Relaxed structures from a DFT study of the asymmetric 52.2° grain boundary (3 -4 0)/(2 -11 10) (Σ75) in L12 Al3Sc

They can include metastable forms and reference structures, such as a clean host or a free molecule. Learned potentials proposed many of the starting structures, and made any amorphous part.

A form of the boundary (360 Al and 120 Sc atoms), relaxed in r2SCAN:
480
Lattice="12.2598 0 0.0016 -4.0866 20.433 0.011 2.7879 8.3199 33.5632" pbc="T T T"
Sc 0 0 0
Sc 8.18 0.005 0.002
Al 2.041 10.214 0.007
Al 2.052 7.346 0.409
Al 6.145 7.353 0.371
Al 10.232 7.352 0.387
Al -0.003 17.574 0.421
Al 4.067 17.574 0.415
Al 8.155 17.575 0.414
Al 2.061 4.493 0.817
Al 6.142 4.498 0.805
Al 10.231 4.495 0.815
Sc 4.069 14.71 0.829
Sc 8.16 14.718 0.834
Sc -0.014 14.716 0.85
Al 2.046 1.633 1.229
Al 6.134 1.63 1.231
Al 10.218 1.638 1.233
Al 4.08 11.845 1.236
Al 8.176 11.855 1.226
Al 0.001 11.849 1.262
Sc 0.016 8.985 1.647
Sc 4.089 8.979 1.628
Sc 8.195 8.991 1.601
Al 2.036 19.21 1.645
Al -2.057 19.206 1.651
Al 6.104 19.224 1.654
Al 0.022 6.127 2.031
Al 4.101 6.119 2.033
Al 8.196 6.125 2.005
Al 2.025 16.339 2.07
Al 6.097 16.342 2.061
Al -2.059 16.353 2.058
Al 6.116 13.477 2.449
Sc 0.014 3.281 2.459
Sc 4.109 3.264 2.456
Sc 8.173 3.276 2.454
Al -2.04 13.506 2.491
Al 2.028 13.47 2.489
Al 2.042 10.606 2.895
Al 6.136 10.616 2.855
Al 10.253 10.63 2.887
Al -0.004 20.84 2.861
Al 4.069 20.856 2.92
Al 8.153 20.856 2.896
Al 6.16 7.729 3.191
Al 10.249 7.772 3.241
Al 2.059 7.756 3.286
Sc 0.004 17.982 3.304
Sc 4.044 17.973 3.281
Sc 8.113 17.987 3.267
Al 2.087 4.898 3.698
Al 6.148 4.92 3.667
Al 10.237 4.898 3.703
Al -0.007 15.108 3.735
Al 4.047 15.089 3.692
Al 8.137 15.129 3.692
Al 2.035 2.046 4.095
Al 10.21 2.049 4.102
Al 6.135 2.062 4.131
Sc 4.062 12.231 4.096
Sc 8.194 12.268 4.073
Sc 0.026 12.253 4.162
Al 8.242 9.421 4.444
Al 4.092 9.366 4.471
Al -2.085 19.602 4.521
Al 6.042 19.666 4.548
Al 0.04 9.397 4.591
Al 2.049 19.624 4.559
Sc 8.231 6.569 4.843
Sc 0.03 6.536 4.876
Sc 4.114 6.555 4.899
Al -2.09 16.726 4.869
Al 6.016 16.765 4.925
Al 2.027 16.714 4.965
Al 0.05 3.728 5.329
Al 8.204 3.77 5.31
Al 6.097 13.867 5.3
Al 4.15 3.738 5.385
Al 2.022 13.819 5.403
Al -2.036 13.943 5.367
Al 6.12 11.077 5.695
Sc 0.007 21.234 5.669
Al 10.265 11.07 5.767
Al 6.271 8.173 5.863
Al 2.08 10.91 5.858
Sc 8.133 21.273 5.86
Sc 3.995 21.382 5.938
Al 10.233 8.229 6.083
Al 8.04 18.433 6.067
Al 0.015 18.326 6.189
Al 3.985 18.366 6.188
Al 2.069 8.122 6.304
Sc 4.016 15.368 6.538
Al 6.255 5.295 6.602
Sc 0.037 15.524 6.642
Sc 7.961 15.651 6.56
Al 10.325 2.69 6.735
Al 2.148 5.312 6.683
Al 10.123 5.432 6.708
Al 2.123 2.555 6.838
Al 8.268 12.791 6.846
Al 4.055 12.493 7.044
Al 0.087 12.662 7.154
Al 5.81 2.525 7.286
Sc 4.411 9.43 7.274
Sc 8.107 9.92 7.28
Al -2.052 19.928 7.286
Al 5.916 19.953 7.404
Al -2.148 17.25 7.511
Al 1.955 19.812 7.457
Al -0.004 6.96 7.59
Sc -0.115 9.81 7.646
Al 8.193 3.355 8.006
Al 4.19 6.535 8.021
Al 2.184 17.027 7.976
Al 6.158 13.905 8.103
Al 5.534 17.245 8.064
Al 9.939 14.661 8.228
Sc 12.316 4.166 8.303
Al 6.851 7.416 8.337
Al -0.106 21.368 8.446
Al 9.698 8.11 8.698
Al 2.54 10.732 8.721
Al 1.82 14.179 8.746
Sc 7.959 18.679 8.819
Al 3.574 21.281 8.949
Al -3.142 21.856 8.865
Al 5.609 11.293 8.983
Sc 3.326 3.73 9.244
Sc -0.136 18.4 9.157
Al 6.116 4.729 9.326
Al 8.158 12.043 9.328
Al 10.8 12.564 9.286
Sc 6.256 22.154 9.306
Al 4.22 15.091 9.481
Sc 8.884 5.571 9.662
Sc 1.997 7.657 9.69
Al 7.064 15.863 9.684
Al 11.538 6.583 9.966
Al 4.731 8.591 9.985
Al 9.616 16.762 10.041
Al 2.702 18.803 10.026
Al 5.497 19.593 10.168
Sc 7.465 9.431 10.315
Al 10.205 10.263 10.276
Sc 0.691 11.452 10.537
Al 3.432 12.524 10.543
Al 1.441 22.521 10.469
Al -1.203 21.531 10.713
Al 8.234 3.043 10.777
Sc -0.554 15.077 10.836
Al 8.047 20.545 10.794
Sc 6.169 13.357 10.931
Al 8.924 14.195 10.879
Al 2.102 16.229 10.932
Al 10.912 4.006 10.957
Al 1.404 5.006 10.987
Al 4.055 5.964 11.007
Al 6.797 6.858 11.233
Sc 4.86 17.137 11.348
Al 9.527 7.784 11.481
Al 0.009 8.806 11.516
Al 7.573 17.995 11.545
Al 2.71 9.782 11.648
Al 0.754 19.915 11.624
Sc -2.033 19.005 11.747
Al 5.432 10.746 11.844
Sc 3.479 20.92 11.859
Al 8.195 11.63 12.051
Al 10.934 12.603 12.124
Al 6.15 21.904 12.117
Sc 8.916 22.837 12.098
Al 3.442 3.384 12.195
Al 1.415 13.608 12.247
Sc 6.144 4.305 12.309
Al 4.117 14.591 12.4
Al 8.874 5.224 12.535
Al 6.88 15.486 12.6
Al 0.093 17.373 12.64
Sc 11.6 6.221 12.735
Al 2.064 7.167 12.724
Al 9.653 16.396 12.751
Sc 4.774 8.13 12.859
Al 2.777 18.341 12.93
Al 7.491 9.056 13.114
Al 5.515 19.298 13.113
Sc 10.235 10.006 13.218
Al 0.703 10.99 13.357
Al 8.234 20.258 13.406
Al -1.315 21.194 13.44
Al 1.372 22.136 13.428
Sc 3.421 11.967 13.466
Al 4.091 23.105 13.65
Al 6.16 12.89 13.679
Al 10.935 3.613 13.791
Sc 8.907 13.821 13.786
Al 1.41 4.583 13.869
Al -0.615 14.794 13.855
Al 4.105 5.542 13.969
Sc 2.088 15.779 14.012
Al 6.823 6.478 14.136
Al 4.81 16.721 14.203
Al 9.552 7.428 14.334
Al 12.289 8.395 14.437
Sc 7.551 17.644 14.376
Al 2.736 9.345 14.527
Al 10.285 18.585 14.516
Sc 0.729 19.547 14.575
Al 5.465 10.295 14.704
Al 3.435 20.515 14.73
Al 8.205 11.239 14.882
Sc 6.151 21.476 14.942
Al 10.93 12.203 15.006
Al 8.893 22.443 15.03
Al 1.385 13.176 15.104
Sc -0.639 23.39 15.109
Al 6.157 3.9 15.243
Al 4.116 14.131 15.268
Sc 8.881 4.843 15.415
Al 6.856 15.06 15.44
Al 11.605 5.803 15.565
Al 9.59 16.004 15.576
Sc 2.069 6.748 15.65
Al 0.049 16.971 15.674
Al 4.789 7.707 15.761
Al 2.767 17.934 15.816
Sc 7.514 8.649 15.96
Al 5.487 18.88 15.988
Al 10.24 9.611 16.097
Sc 0.7 10.577 16.209
Al 8.213 19.834 16.168
Al 3.426 11.536 16.329
Al -1.312 20.795 16.259
Al 1.407 21.752 16.347
Sc 6.156 12.471 16.498
Al 4.119 22.706 16.529
Al 8.894 13.418 16.659
Al 6.843 23.65 16.682
Al 1.396 4.169 16.779
Sc -0.647 14.386 16.779
Al 4.123 5.122 16.876
Al 2.072 15.354 16.9
Al 6.846 6.066 17.03
Sc 4.809 16.3 17.06
Al 9.559 7.02 17.211
Al 7.54 17.236 17.23
Al 12.277 7.977 17.299
Sc 10.265 18.194 17.349
Al 2.752 8.938 17.39
Al 0.726 19.161 17.461
Al 5.479 9.892 17.57
Sc 3.451 20.123 17.599
Al 8.199 10.837 17.742
Al 6.176 21.065 17.798
Al 10.917 11.801 17.884
Sc 8.896 22.024 17.908
Al 1.375 12.768 17.982
Al -0.64 22.969 17.993
Al 4.109 13.712 18.118
Sc 2.085 23.929 18.143
Al 6.85 14.641 18.291
Al 4.808 24.871 18.315
Sc 11.604 5.382 18.45
Al 2.073 6.329 18.528
Al 9.58 15.596 18.455
Sc 4.815 7.295 18.616
Al 0.035 16.569 18.552
Al 2.76 17.533 18.676
Al 7.53 8.257 18.828
Al 5.5 18.477 18.854
Sc 10.236 9.225 18.983
Al 0.681 10.187 19.042
Al 8.229 19.427 19.031
Al -1.324 20.377 19.122
Sc 3.414 11.128 19.183
Al 1.413 21.343 19.225
Al 6.156 12.051 19.355
Al 4.142 22.294 19.422
Sc 8.877 12.993 19.546
Al 6.861 23.23 19.59
Al 11.581 13.977 19.703
Al 9.556 24.188 19.689
Sc 2.058 14.951 19.773
Al 0.03 25.158 19.767
Al 6.875 5.667 19.908
Al 4.805 15.882 19.879
Al 9.594 6.635 20.131
Al 12.281 7.577 20.118
Sc 7.544 16.805 20.092
Al 2.731 8.514 20.152
Al 10.263 17.782 20.202
Sc 0.731 18.766 20.34
Al 5.451 9.474 20.445
Al 3.474 19.715 20.444
Al 8.188 10.431 20.629
Sc 6.192 20.642 20.699
Al 1.313 12.376 20.807
Al 8.902 21.605 20.834
Sc -0.635 22.551 20.823
Al 10.873 11.399 20.918
Al 4.085 13.286 20.958
Al 2.092 23.548 21.023
Al 6.849 14.181 21.159
Sc 4.821 24.467 21.249
Al 9.55 15.164 21.311
Al 4.816 6.868 21.442
Al 0.032 16.169 21.434
Al 7.524 25.388 21.363
Sc 2.049 5.935 21.46
Al 2.771 17.142 21.507
Sc 7.486 7.852 21.7
Al 5.534 18.026 21.714
Sc 12.998 9.767 21.811
Al 10.212 8.857 21.934
Al 8.255 18.99 21.91
Al 3.392 10.777 22.013
Al 10.956 19.966 22.042
Al 1.439 20.988 22.077
Sc 6.105 11.635 22.21
Al 4.168 21.914 22.325
Al 8.863 12.543 22.626
Sc 4.796 15.415 22.627
Al 6.911 22.808 22.551
Al 9.561 23.766 22.571
Al 0.054 24.766 22.601
Sc 11.52 13.695 22.722
Al 2.041 14.577 22.68
Al 12.168 7.24 22.845
Al 2.919 8.227 22.764
Al 2.732 25.729 22.781
Al 7.534 16.248 23.016
Sc 10.275 17.32 23.022
Al 9.525 6.251 23.089
Sc 3.5 19.341 23.243
Al 0.761 18.508 23.282
Al 5.468 9.179 23.39
Al 8.264 9.969 23.532
Al 1.349 12.01 23.517
Al 6.234 20.181 23.573
Al -0.573 22.189 23.593
Al 3.901 12.909 23.874
Sc 8.968 21.114 23.869
Sc 2.081 23.201 23.896
Al 6.745 13.681 24.077
Al 2.808 16.729 24.231
Al 4.85 24.043 24.232
Sc 4.709 6.618 24.252
Al 0.165 16.208 24.272
Sc 7.639 25.042 24.314
Sc 11.102 10.372 24.402
Al 7.391 7.491 24.609
Al 5.357 17.479 24.575
Al 14.108 6.916 24.693
Sc 3.006 10.093 24.739
Al 9.145 14.593 24.812
Al 8.426 18.04 24.837
Al 1.268 20.662 24.861
Al 11.072 7.404 25.112
Al 4.115 21.356 25.221
Al 1.027 14.111 25.33
Sc -1.35 24.605 25.255
Al 5.431 11.527 25.494
Al 4.808 14.867 25.455
Al 6.775 22.237 25.537
Al 8.782 11.745 25.582
Al 2.772 25.417 25.552
Sc 11.08 18.962 25.913
Al 13.113 11.522 26.047
Al 10.97 21.812 25.968
Al 9.01 8.96 26.102
Al 5.049 8.819 26.154
Al 13.018 8.844 26.272
Sc 2.858 18.852 26.278
Sc 6.555 19.342 26.284
Al 5.156 26.247 26.272
Al 10.878 16.109 26.404
Al 6.91 16.279 26.514
Al 2.698 15.981 26.712
Al 8.843 26.216 26.72
Al 0.64 26.081 26.823
Sc 10.928 13.248 26.917
Al 0.842 23.34 26.85
Al 8.817 23.46 26.876
Sc 3.005 13.121 26.999
Sc 6.95 13.403 27.021
Al 4.71 23.477 26.956
Al 8.897 20.649 27.254
Al 6.98 10.406 27.37
Al 10.951 10.446 27.369
Al 2.925 10.339 27.491
Al 0.732 20.543 27.475
Sc 6.97 7.39 27.62
Sc 2.833 7.499 27.698
Al 8.885 17.862 27.7
Al 4.694 20.598 27.696
Al 0.701 17.702 27.792
Sc 10.958 7.538 27.889
Al 4.846 17.695 27.863
Al 13.002 14.829 28.191
Al 8.943 14.953 28.155
Al 2.761 25.002 28.248
Al 6.815 25.034 28.173
Al 10.916 25.044 28.229
Al 4.868 14.905 28.258
Al 4.949 12.007 28.633
Al 8.938 12.058 28.593
Al 13.055 12.046 28.689
Sc 2.735 22.203 28.715
Sc 6.851 22.217 28.659
Sc 10.935 22.236 28.682
Al 4.924 9.106 29.011
Al 8.917 9.148 29
Al 13.05 9.17 29.037
Al 10.926 19.375 28.967
Al 2.724 19.351 29.115
Al 6.873 19.406 29.088
Sc 10.939 16.519 29.396
Al 4.831 26.71 29.427
Sc 2.771 16.504 29.485
Sc 6.903 16.541 29.462
Al 0.756 26.723 29.456
Al 8.93 26.726 29.463
Al 10.973 13.664 29.823
Al 2.828 13.643 29.866
Al 6.918 13.683 29.866
Al 0.728 23.874 29.855
Al 4.817 23.852 29.891
Al 8.879 23.873 29.86
Sc 2.852 10.785 30.291
Sc 6.921 10.799 30.277
Sc 10.961 10.79 30.254
Al 0.716 21 30.317
Al 8.906 21.016 30.272
Al 4.806 21.043 30.368
Al 6.896 7.916 30.638
Al 2.812 7.916 30.662
Al 10.969 7.932 30.697
Al 0.712 18.142 30.671
Al 4.829 18.156 30.703
Al 8.924 18.166 30.663
Al 4.849 15.295 31.11
Al 8.938 15.302 31.069
Al 13.005 15.265 31.067
Sc 2.793 25.496 31.104
Sc 6.857 25.507 31.102
Sc 10.951 25.491 31.099
Al 4.869 12.43 31.497
Al 8.94 12.433 31.488
Al 13.025 12.419 31.5
Al 10.943 22.645 31.527
Al 6.865 22.653 31.525
Al 2.77 22.647 31.554
Al 4.861 9.548 31.904
Al 8.929 9.561 31.914
Al 13.022 9.566 31.907
Sc 6.876 19.793 31.93
Sc 10.949 19.786 31.912
Sc 2.77 19.781 31.957
Al 2.789 16.916 32.332
Al 6.885 16.927 32.322
Al 10.964 16.923 32.296
Al 0.747 27.134 32.325
Al 4.831 27.141 32.327
Al 8.92 27.139 32.33
Sc 2.805 14.054 32.724
Sc 6.897 14.062 32.729
Sc 10.98 14.056 32.708
Al 0.734 24.277 32.744
Al 8.904 24.278 32.742
Al 4.823 24.274 32.753
Al 2.811 11.196 33.145
Al 6.898 11.197 33.143
Al 10.968 11.198 33.137
Al 8.913 21.426 33.15
Al 0.733 21.42 33.171
Al 4.82 21.418 33.187
Sc 6.872 8.334 33.545
Al 0.745 18.536 33.563
Al 8.924 18.558 33.551
